Relaxed structures from a DFT study of these cases:
- the reaction Cu* + TMEDA(g) → Cu(TMEDA)* (TMEDA = tetramethylethylenediamine) at a top Cu atom (originally bonded to 3 I) on CuI(110)
- the reaction Cu(TMEDA)* + I* → Cu vacancy + CuI(TMEDA)(g) (TMEDA = tetramethylethylenediamine) at a top Cu atom (originally bonded to 3 I) on CuI(110)
- the reaction Cu* + I* → Cu vacancy + CuI(g) at a top Cu atom (originally bonded to 3 I) on CuI(110)
- the reaction Cu* + I* + TMEDA(g) → Cu vacancy + CuI(TMEDA)(g) (TMEDA = tetramethylethylenediamine) at a top Cu atom (originally bonded to 3 I) on CuI(110)
- the vacancy left by removing a top Cu atom (originally bonded to 3 I) and 1 I on CuI(110)
- the etch reaction CuI(s) + TMEDA(g) → CuI(TMEDA)(g) (TMEDA = tetramethylethylenediamine) of bulk CuI (F-43m)
- a top Cu atom (originally bonded to 3 I) carrying 1 TMEDA (TMEDA = tetramethylethylenediamine) on CuI(110)

They can include metastable forms and reference structures, such as a clean host or a free molecule. Learned potentials proposed many of the starting structures, and made any amorphous part.

A slab (C6Cu24H16I24N2), relaxed in r2SCAN+rVV10 with the first 12 atoms held:
72
Lattice="12.6817 0 0 4.2272 11.9565 0 0 0 27.5" pbc="T T F"
I 4.222 1.536 6
I 8.449 1.537 6.001
I 12.676 1.537 6
I 4.218 7.516 6.001
I 8.446 7.517 6
I 12.673 7.516 6.001
Cu 2.108 2.527 6.968
Cu 6.334 2.529 6.967
Cu 10.562 2.529 6.968
Cu 6.331 8.509 6.967
Cu 10.558 8.508 6.967
Cu 14.785 8.508 6.967
Cu 8.406 0.27 8.244
Cu 12.721 0.272 8.244
Cu 4.214 6.211 8.217
Cu 12.617 6.187 8.189
Cu 8.457 6.278 8.247
I 14.793 10.685 8.229
Cu 4.213 0.335 8.259
I 2.093 4.656 8.312
I 6.343 4.669 8.299
I 6.344 10.62 8.344
I 10.523 4.627 8.355
I 10.548 10.614 8.372
Cu 14.807 9.007 10.183
I 8.331 1.732 10.381
I 12.742 1.766 10.365
I 4.234 7.537 10.445
I 12.635 7.596 10.363
I 8.517 7.689 10.407
I 4.223 1.526 10.525
Cu 10.531 3.157 10.511
Cu 2.408 3.329 10.502
Cu 6.036 3.331 10.481
Cu 6.316 9.115 10.465
Cu 10.703 9.437 10.652
Cu 4.23 5.037 11.327
Cu 12.212 11.501 11.581
Cu 4.232 11.599 11.698
Cu 8.464 5.61 11.807
Cu 12.686 5.566 11.845
I 14.62 10.592 12.284
I 6.376 10.552 12.609
I 10.561 4.526 12.719
I 6.361 4.571 12.726
I 2.12 4.552 12.761
I 10.509 10.379 12.979
Cu 4.105 10.33 13.75
H 4.683 7.21 13.757
H 15.052 7.687 13.884
H 11.772 1.408 14.495
C 4.846 7.628 14.75
H 5.847 8.058 14.782
C 15.187 8.078 14.892
H 10.426 0.358 14.953
N 3.845 8.675 15.002
H 1.326 0.83 15.065
H 14.414 8.825 15.067
C 11.395 0.741 15.271
H 4.768 6.817 15.488
N 16.563 11.583 15.452
H 15.071 7.255 15.611
C 0.96 0.168 15.85
H 5.913 11.322 15.973
H 11.273 1.312 16.202
C 4.05 9.274 16.336
H 14.977 10.521 16.282
H 5.126 9.383 16.484
C 16.05 10.629 16.452
H 0.879 0.733 16.79
H 3.678 8.604 17.125
H 16.181 11.022 17.472

A slab (C6Cu24H16I24N2), relaxed in r2SCAN+rVV10 with the first 12 atoms held:
72
Lattice="12.6817 0 0 4.2272 11.9565 0 0 0 27.5" pbc="T T F"
I 4.222 1.536 6
I 8.449 1.537 6.001
I 12.676 1.537 6
I 4.218 7.516 6.001
I 8.446 7.517 6
I 12.673 7.516 6.001
Cu 2.108 2.527 6.968
Cu 6.334 2.529 6.967
Cu 10.562 2.529 6.968
Cu 6.331 8.509 6.967
Cu 10.558 8.508 6.967
Cu 14.785 8.508 6.967
Cu 4.202 6.075 8.178
Cu 8.488 0.315 8.265
Cu 12.687 0.332 8.265
Cu 4.162 0.372 8.266
I 2.022 4.643 8.314
I 6.391 4.648 8.306
Cu 9.194 6.732 8.299
Cu 11.94 6.708 8.304
I 14.813 10.639 8.347
I 10.557 10.713 8.263
I 6.318 10.62 8.354
I 10.547 4.529 8.484
Cu 10.587 8.53 9.653
Cu 6.081 3.242 10.437
I 4.232 7.427 10.421
I 4.182 1.523 10.537
I 8.377 1.659 10.483
I 12.672 1.702 10.465
Cu 2.319 3.304 10.478
I 8.34 7.645 10.507
I 12.876 7.686 10.465
Cu 15.405 9.504 10.573
Cu 5.638 9.584 10.593
Cu 10.477 3.192 10.73
Cu 4.251 4.844 11.257
Cu 8.601 5.465 11.746
Cu 4.161 11.411 11.686
Cu 12.85 5.571 11.797
Cu 12.496 11.638 12.088
I 10.377 10.334 12.501
I 6.416 4.569 12.677
I 2.203 4.491 12.796
I 10.723 4.664 12.818
I 6.211 10.504 12.847
I 14.69 10.557 12.784
H 3.928 0.913 13.787
H 8.507 2.722 13.872
H 9.73 1.449 14.028
Cu 6.865 0.094 14.083
H 4.897 2.32 14.238
C 4.344 1.465 14.629
C 9.022 2.07 14.576
H 8.281 10.849 15.038
N 8.032 1.215 15.256
H 3.519 1.83 15.258
H 9.568 2.683 15.304
H 6.769 2.868 15.315
N 5.237 0.579 15.393
H 13.685 11.67 15.59
C 8.71 11.381 15.886
C 7.087 2.08 16.001
C 8.745 0.3 16.166
H 9.378 10.704 16.419
C 5.886 1.297 16.499
H 12.274 11.574 16.648
H 7.896 11.69 16.558
H 7.602 2.562 16.844
H 9.285 0.869 16.937
H 5.185 1.98 16.999
H 6.198 0.561 17.243

A slab (C6Cu24H16I24N2), relaxed in r2SCAN+rVV10 with the first 12 atoms held:
72
Lattice="12.6817 0 0 4.2272 11.9565 0 0 0 27.5" pbc="T T F"
I 4.222 1.536 6
I 8.449 1.537 6.001
I 12.676 1.537 6
I 4.218 7.516 6.001
I 8.446 7.517 6
I 12.673 7.516 6.001
Cu 2.108 2.527 6.968
Cu 6.334 2.529 6.967
Cu 10.562 2.529 6.968
Cu 6.331 8.509 6.967
Cu 10.558 8.508 6.967
Cu 14.785 8.508 6.967
Cu 12.694 0.273 8.248
Cu 8.479 6.243 8.229
Cu 12.682 6.195 8.192
Cu 4.238 6.253 8.248
Cu 8.396 0.292 8.34
Cu 4.128 0.396 8.275
I 10.571 4.645 8.334
I 2.132 4.662 8.295
I 6.343 4.686 8.274
I 6.326 10.623 8.344
I 10.503 10.648 8.297
I 14.779 10.677 8.253
Cu 14.794 9.139 10.349
I 12.8 1.771 10.36
I 8.405 1.864 10.396
I 12.683 7.593 10.36
I 8.471 7.663 10.384
I 4.262 1.553 10.533
Cu 2.424 3.336 10.488
Cu 10.678 3.27 10.536
Cu 6.084 3.361 10.468
I 4.211 7.589 10.453
Cu 6.291 9.167 10.495
Cu 10.611 9.229 10.517
Cu 11.816 11.423 10.703
Cu 4.248 5.068 11.279
Cu 4.297 11.6 11.712
Cu 12.693 5.528 11.807
Cu 8.483 5.602 11.822
I 14.635 10.772 12.337
I 6.43 10.549 12.649
I 2.146 4.568 12.739
I 6.353 4.602 12.72
I 10.641 10.489 12.731
I 10.576 4.56 12.768
H 4.579 7.176 13.633
Cu 4.098 10.321 13.736
H 14.977 7.75 13.806
H 11.929 1.402 14.644
C 4.782 7.56 14.632
H 5.798 7.955 14.649
C 15.144 8.089 14.828
N 3.825 8.632 14.939
H 14.404 8.857 15.047
H 10.55 0.384 15.07
H 1.461 0.721 15.161
H 4.696 6.731 15.349
C 11.536 0.715 15.394
H 15.009 7.24 15.512
N 16.662 11.517 15.511
C 1.082 0.033 15.916
H 6.007 11.157 15.988
C 4.072 9.168 16.291
H 15.047 10.479 16.31
H 11.445 1.247 16.352
H 5.154 9.232 16.425
C 16.125 10.54 16.474
H 1.034 0.551 16.885
H 3.689 8.479 17.058
H 16.279 10.883 17.509

A slab (C6Cu24H16I24N2), relaxed in r2SCAN+rVV10 with the first 12 atoms held:
72
Lattice="12.6817 0 0 4.2272 11.9565 0 0 0 27.5" pbc="T T F"
I 4.222 1.536 6
I 8.449 1.537 6.001
I 12.676 1.537 6
I 4.218 7.516 6.001
I 8.446 7.517 6
I 12.673 7.516 6.001
Cu 2.108 2.527 6.968
Cu 6.334 2.529 6.967
Cu 10.562 2.529 6.968
Cu 6.331 8.509 6.967
Cu 10.558 8.508 6.967
Cu 14.785 8.508 6.967
Cu 4.191 6.216 8.23
Cu 8.43 6.198 8.201
Cu 12.631 6.164 8.177
I 10.549 10.692 8.245
Cu 4.16 0.329 8.255
Cu 8.455 0.306 8.258
Cu 12.687 0.304 8.259
I 2.088 4.626 8.335
I 6.315 4.636 8.326
I 6.314 10.628 8.342
I 14.794 10.662 8.313
I 10.527 4.617 8.37
Cu 10.61 9.073 10.207
I 12.748 7.636 10.306
I 8.403 7.694 10.313
I 12.699 1.689 10.444
I 4.223 7.557 10.429
Cu 14.891 9.194 10.427
I 4.19 1.51 10.529
I 8.337 1.662 10.471
Cu 10.509 3.123 10.522
Cu 2.353 3.304 10.535
Cu 6.024 3.285 10.517
Cu 6.222 9.271 10.539
Cu 4.21 5.051 11.272
Cu 4.168 11.465 11.744
Cu 12.826 5.624 11.787
Cu 8.533 5.655 11.757
Cu 12.456 11.569 12.004
I 10.658 4.661 12.632
I 10.357 10.214 12.589
I 14.678 10.498 12.644
I 6.387 4.684 12.668
I 2.174 4.555 12.787
I 6.218 10.465 12.764
H 3.909 0.977 13.75
H 8.515 2.738 13.727
H 9.739 1.464 13.866
Cu 6.869 0.12 13.995
H 4.931 2.364 14.15
C 9.044 2.09 14.424
C 4.369 1.529 14.57
H 8.239 10.934 15
N 8.07 1.243 15.132
H 9.605 2.709 15.136
H 3.577 1.923 15.223
H 6.817 2.904 15.215
N 5.263 0.627 15.315
H 13.719 11.689 15.439
C 8.718 11.449 15.832
C 7.141 2.112 15.894
C 8.8 0.329 16.031
H 9.385 10.752 16.34
C 5.945 1.335 16.41
H 12.338 11.613 16.538
H 7.94 11.784 16.532
H 7.672 2.589 16.73
H 9.364 0.902 16.78
H 5.258 2.02 16.927
H 6.265 0.591 17.141

A molecule (C6CuH16IN2), relaxed in r2SCAN+rVV10:
26
C6CuH16IN2
Cu -1.141 -1.14 0.249
I -2.907 -2.258 1.377
N 0.177 -0.764 -1.223
C -0.425 -0.921 -2.557
C 1.305 -1.703 -1.096
C 0.631 0.631 -1.038
C 0.89 0.948 0.428
N -0.286 0.639 1.242
C 0.061 0.388 2.639
C -1.306 1.683 1.161
H -0.766 -1.947 -2.675
H -1.284 -0.258 -2.646
H 0.301 -0.685 -3.348
H 2.072 -1.497 -1.857
H 1.752 -1.624 -0.107
H 0.935 -2.718 -1.221
H 1.537 0.825 -1.631
H -0.157 1.28 -1.426
H 1.722 0.347 0.798
H 1.192 2.003 0.522
H -0.837 0.076 3.171
H 0.48 1.282 3.125
H 0.787 -0.423 2.696
H -1.593 1.855 0.124
H -0.947 2.631 1.592
H -2.192 1.351 1.701
